Relaxed surfaces of LaSrCdNbO6 (P21)

Miller indices refer to the conventional cell with roughly a = 5.7 Å, b = 5.9 Å, c = 8.2 Å, beta = 90.0°. A slab's termination, or an adsorbate's site, needn't be the most stable one. Unless it was free, the lattice is the bulk crystal's, which may come from another functional.

A (100) slab (4 Cd, 4 La, 4 Nb, 24 O and 4 Sr atoms), relaxed in r2SCAN:
40
Lattice="5.9229 0 0 0 8.2154 0 0 0 26.6674" pbc="T T F"
O 3.786 2.059 8.081
O 4.104 6.282 8.289
O 0.504 7.911 8.268
Sr 2.864 4.168 8.8
La 2.859 0.146 8.874
O 0.359 4.447 8.919
Cd 5.713 2.008 8.952
Nb 5.817 6.292 9.096
O 1.64 6.627 10.226
O 1.572 1.697 10.321
O 4.406 1.281 10.774
O 4.998 6.482 10.814
O 3.298 3.904 11.181
La 0.31 0.038 11.897
Nb 2.985 2.124 11.861
Sr 5.755 4.198 11.921
Cd 3.01 6.133 11.885
O 2.639 0.155 12.518
O 1.378 2.558 12.958
O 1.182 5.806 13.298
O 4.144 2.425 13.37
O 4.34 5.673 13.709
O 5.6 8.076 14.149
Sr 2.794 4.033 14.746
Cd 0.048 2.098 14.783
Nb 0.024 6.107 14.806
La 3.271 8.193 14.77
O 0.337 4.327 15.486
O 2.037 1.749 15.853
O 1.444 6.95 15.893
O 4.533 6.534 16.347
O 4.602 1.604 16.442
Nb 2.855 1.939 17.572
O 3.321 3.784 17.749
Cd 2.752 6.223 17.716
La 5.821 8.085 17.794
Sr 5.825 4.063 17.867
O 3.465 0.32 18.4
O 1.142 1.949 18.379
O 0.824 6.172 18.587

A (100) slab (4 Cd, 4 La, 4 Nb, 24 O and 4 Sr atoms), relaxed in r2SCAN:
40
Lattice="5.9229 0 0 0 8.2154 0 0 0 26.7716" pbc="T T F"
O 5.137 6.471 8.089
O 4.61 1.811 8.244
O 3.088 4.026 8.842
Sr 5.767 4.232 8.77
La 0.154 0.004 9.027
Cd 3.184 6.249 9.034
Nb 3.097 2.173 9.304
O 2.643 0.172 9.44
O 1.148 2.359 9.773
O 1.086 5.913 10.324
O 3.861 2.279 10.991
O 4.184 5.93 11.053
O 5.661 8.144 11.36
Cd 0.097 2.106 11.838
Sr 2.688 4.255 11.938
Nb 0.006 6.141 11.894
La 3.268 8.194 12.082
O 0.171 4.277 12.424
O 1.588 6.7 13.021
O 1.821 1.553 13.204
O 4.783 6.686 13.567
O 4.549 1.539 13.751
O 3.133 3.962 14.348
La 0.306 0.045 14.69
Sr 5.65 3.983 14.834
Nb 2.968 2.097 14.878
Cd 3.058 6.133 14.934
O 2.699 0.095 15.412
O 1.222 2.309 15.719
O 0.899 5.96 15.781
O 4.048 2.325 16.447
O 4.109 5.879 16.998
O 5.604 8.067 17.331
Nb 0.136 6.066 17.468
La 3.116 0.02 17.745
Cd 0.223 1.99 17.738
O 0.127 4.213 17.93
Sr 2.806 4.007 18.001
O 1.649 6.428 18.527
O 2.175 1.768 18.683

A (010) slab (4 Cd, 4 La, 4 Nb, 24 O and 4 Sr atoms), relaxed in r2SCAN with the first 16 atoms held:
40
Lattice="5.7278 0 0 -0.0112 8.2154 0 0 0 27.1448" pbc="T T F"
Sr 4.356 4.092 11.842
O 0.823 0.117 11.882
Nb 1.397 2.085 12.123
Cd 1.431 6.137 12.145
O 1.946 3.932 12.336
La 4.229 0.013 12.446
O 5.511 2.34 13.185
O 5.279 5.782 13.402
O 2.483 1.512 13.743
O 2.693 6.645 13.98
Sr 1.36 4.124 14.804
O 4.894 8.098 14.843
Cd 4.286 2.078 15.106
Nb 4.32 6.13 15.085
O 3.771 4.283 15.298
La 1.488 8.203 15.407
O 2.25 1.829 8.251
O 2.647 6.398 8.321
Sr 1.559 4.074 8.884
O 4.875 8.03 8.916
Cd 4.219 1.995 9.116
O 4.098 4.282 9.2
La 1.482 0.083 9.339
Nb 4.224 6.231 9.339
O 0.306 5.877 10.143
O 0.389 2.421 10.479
O 3.369 6.521 10.993
O 3.062 1.591 11.104
O 0.226 5.93 16.134
O 0.474 2.418 16.283
O 3.202 6.685 16.723
O 3.119 1.697 17.127
O 1.13 0.147 17.884
Nb 1.319 2.187 17.915
Sr 4.31 4.152 17.914
Cd 1.348 6.068 18.113
O 1.929 3.945 18.335
La 4.469 8.106 18.281
O 5.51 2.133 18.981
O 5.095 6.167 19.034

A (101) slab (6 Cd, 6 La, 6 Nb, 36 O and 6 Sr atoms), relaxed in r2SCAN with the first 22 atoms held:
60
Lattice="5.9229 0 0 0 10.0086 0 0 0 29.6555" pbc="T T F"
Nb 0.007 0.956 12.432
Nb 2.968 5.975 12.522
O 5.688 2.9 13.085
O 3.181 7.805 13.126
O 1.285 5.713 13.507
O 1.626 0.806 13.652
La 3.29 2.62 13.715
Sr 5.649 7.628 13.716
O 4.03 5.262 13.992
O 4.824 0.449 14.062
Cd 0.028 4.348 14.848
Cd 2.989 9.321 14.808
O 1.863 3.21 15.594
O 1.068 8.406 15.664
La 0.329 1.04 15.941
Sr 2.687 6.041 15.94
O 4.588 2.853 16.003
O 4.247 7.955 16.148
O 0.219 5.864 16.53
O 2.727 0.76 16.57
Nb 0.007 7.693 17.134
Nb 2.968 2.704 17.223
O 4.553 0.258 7.319
O 3.124 7.304 7.344
Nb 3.426 9.014 8.023
Sr 0.269 1.751 8.492
O 1.925 9.829 8.779
La 3.26 5.536 9.019
O 1.732 3.863 9.063
O 4.784 3.699 9.334
O 4.242 8.45 9.607
Cd 3.112 2.543 10.179
Cd 0.078 7.606 10.338
O 1.821 6.463 10.77
O 1.011 1.675 10.943
La 0.331 4.218 11.13
O 4.561 6.065 11.255
Sr 2.69 9.386 11.298
O 4.172 1.234 11.56
O 2.726 4.064 11.889
O 0.273 9.119 11.902
O 3.235 4.549 17.754
O 5.688 9.605 17.767
O 1.21 2.426 18.095
Sr 5.652 4.282 18.357
O 1.6 7.604 18.401
La 3.293 9.45 18.526
O 3.972 1.985 18.713
O 4.783 7.206 18.885
Cd 3.039 6.063 19.317
Cd 0.151 1.117 19.477
O 1.281 5.219 20.048
O 1.823 9.969 20.321
La 0.298 8.132 20.636
O 4.694 9.806 20.593
O 4.887 3.84 20.877
Sr 3.23 1.909 21.164
Nb 0.465 4.655 21.633
O 1.592 3.401 22.337
O 0.163 6.365 22.311

A (011) slab (6 Cd, 6 La, 6 Nb, 36 O and 6 Sr atoms), relaxed in r2SCAN with the first 22 atoms held:
60
Lattice="5.7278 0 0 -0.0112 10.1279 0 0 0 30.0248" pbc="T T F"
Cd 1.442 1.794 12.624
Cd 4.286 6.898 12.596
O 0.438 7.921 13.408
Sr 4.356 10.086 13.575
O 4.905 4.963 13.667
O 2.704 3.279 13.816
O 5.29 2.241 13.852
O 1.957 0.117 14.069
La 1.499 5.378 14.063
O 3.024 7.559 14.381
Nb 4.331 3.508 15.014
Nb 1.397 8.623 14.977
O 5.511 9.45 15.689
O 0.823 6.885 15.932
Sr 1.372 1.716 15.959
O 0.217 3.923 16.024
O 3.244 4.92 15.992
O 3.782 2.134 16.266
La 4.229 7.13 16.45
O 2.483 9.105 16.626
Cd 4.297 0.234 17.4
Cd 1.442 5.258 17.429
Cd 1.245 8.692 8.264
O 0.434 4.446 8.72
O 5.139 1.217 8.771
Sr 4.316 6.213 8.835
O 5.052 8.561 9.045
O 2.575 10.083 9.012
O 1.958 6.839 9.222
La 1.46 2.041 9.357
O 3.02 4.189 9.648
Nb 4.363 0.065 10.059
Nb 1.385 5.187 10.14
O 5.486 5.974 10.918
O 3.3 1.491 11.108
O 0.253 0.434 11.162
O 0.846 3.43 11.207
Sr 1.442 8.362 11.299
O 3.807 8.849 11.478
La 4.22 3.686 11.628
O 2.446 5.728 11.89
O 0.432 1.517 18.267
Sr 4.458 3.459 18.267
O 4.834 8.47 18.497
O 5.288 5.719 18.718
O 2.637 6.692 18.667
La 1.459 8.796 18.904
O 2.206 3.631 19.14
O 3.019 0.851 19.162
Nb 1.433 1.96 19.865
Nb 4.292 7.019 19.908
Sr 1.304 5.41 20.611
O 0.72 0.317 20.652
O 0.03 3.081 20.658
O 0.154 7.518 20.749
O 3.129 8.393 20.688
La 4.201 0.197 21.053
O 3.716 5.675 21.214
O 2.716 1.979 21.583
Cd 3.887 3.66 21.553

A (012) slab (8 Cd, 8 La, 8 Nb, 48 O and 8 Sr atoms), relaxed in r2SCAN with the first 28 atoms held:
80
Lattice="5.7278 0 0 -0.0112 14.4158 0 0 0 28.7617" pbc="T T F"
La 4.229 10.011 12.016
O 1.957 2.606 12.108
O 0.449 0.195 12.259
O 3.244 7.775 12.32
O 0.217 6.845 12.682
O 3.035 0.177 13.297
Sr 1.372 4.743 13.357
Nb 1.408 1.379 13.504
O 3.782 5.24 13.507
O 4.905 11.908 13.489
Cd 1.442 8.572 13.562
La 1.499 12.431 13.724
O 5.522 2.396 13.9
O 2.704 10.37 14.191
O 5.29 9.403 14.571
O 2.495 2.383 14.899
O 0.834 0.059 14.984
Sr 4.367 7.158 15.071
Cd 4.297 3.826 15.21
Nb 4.331 10.984 15.244
La 4.24 0.463 15.391
O 1.957 7.473 15.483
O 0.449 5.061 15.634
O 3.244 12.642 15.695
O 0.217 11.712 16.058
O 3.035 5.044 16.673
Sr 1.372 9.61 16.732
O 4.916 2.359 16.864
O 4.55 -0.001 7.498
O 3.062 7.172 8.124
Sr 4.349 12.083 8.342
O 3.426 2.946 8.508
Cd 4.394 8.668 8.55
La 4.304 5.302 8.628
Nb 4.442 1.38 8.674
O 0.767 5.443 8.651
O 0.248 10.018 8.734
O 2.022 12.255 8.82
O 0.388 1.882 9.298
Cd 1.439 3.779 9.925
O 2.989 9.823 9.881
La 1.57 7.335 10.021
Nb 1.373 10.935 10.038
O 3.767 0.548 10.204
O 4.931 7.162 10.203
Sr 1.44 14.191 10.15
O 5.512 12.137 10.449
O 2.818 5.418 10.742
O 5.362 4.56 11.228
O 0.778 9.696 11.558
O 2.444 12.014 11.56
Sr 4.348 2.447 11.828
Nb 4.374 6.162 11.858
Cd 4.286 13.375 11.857
Nb 1.375 6.224 16.846
O 3.764 10.14 16.927
Cd 1.47 13.477 16.878
La 1.503 2.82 17.063
O 5.57 7.352 17.247
O 2.828 0.749 17.521
O 5.508 14.329 18.023
O 2.488 7.269 18.298
Sr 4.396 12.235 18.256
O 0.79 4.947 18.361
Nb 4.335 1.442 18.731
Cd 4.242 8.661 18.697
La 4.17 5.353 18.812
O 2.081 12.246 18.814
O 3.233 3.027 18.999
O 0.039 10.258 19.075
O 0.296 2.158 19.551
O 3.767 0.348 20.103
O 5.029 7.132 20.119
Nb 1.415 11.028 20.068
Sr 1.372 14.405 20.105
Cd 1.463 3.758 20.251
La 1.484 7.314 20.421
O 2.571 9.617 20.453
O 2.545 5.408 20.8
O 0.82 12.212 21.288
